Relaxed surfaces of ZrSc3P4 (Pm-3m)

Miller indices refer to the conventional cell with roughly a = 5.3 Å. A slab's termination, or an adsorbate's site, needn't be the most stable one. Unless it was free, the lattice is the bulk crystal's, which may come from another functional.

A (100) slab (12 P, 9 Sc and 3 Zr atoms), relaxed in r2SCAN with the first 8 atoms held:
24
Lattice="5.3041 0 0 0 5.3041 0 0 0 28.2603" pbc="T T F"
P 0 0 12.804
Sc 2.652 0 12.804
Sc 0 2.652 12.804
P 2.652 2.652 12.804
Zr 0 0 15.456
P 2.652 0 15.456
P 0 2.652 15.456
Sc 2.652 2.652 15.456
P 2.652 2.652 7.414
P 0 0 7.454
Sc 2.652 0 7.6
Sc 0 2.652 7.6
Sc 2.652 2.652 10.139
Zr 0 0 10.17
P 2.652 0 10.163
P 0 2.652 10.163
P 0 0 18.098
Sc 2.652 0 18.096
Sc 0 2.652 18.096
P 2.652 2.652 18.094
Zr 0 0 20.589
Sc 2.652 2.652 20.639
P 2.652 0 20.853
P 0 2.652 20.853
